Relaxed crystal structures

Mg3CdO4 (P-43m), relaxed in r2SCAN+rVV10:
{"group": "P-43m", "cell": {"a": 4.675}, "sites": [["Mg", "3c", 0, 0.5, 0.5], ["Cd", "1a", 0, 0, 0], ["O", "4e", 0.2677, 0.2677, 0.2677]]}

MgO (F-43m), relaxed in r2SCAN+rVV10:
{"group": "F-43m", "cell": {"a": 4.555}, "sites": [["Mg", "4a", 0, 0, 0], ["O", "4c", 0.25, 0.25, 0.25]]}
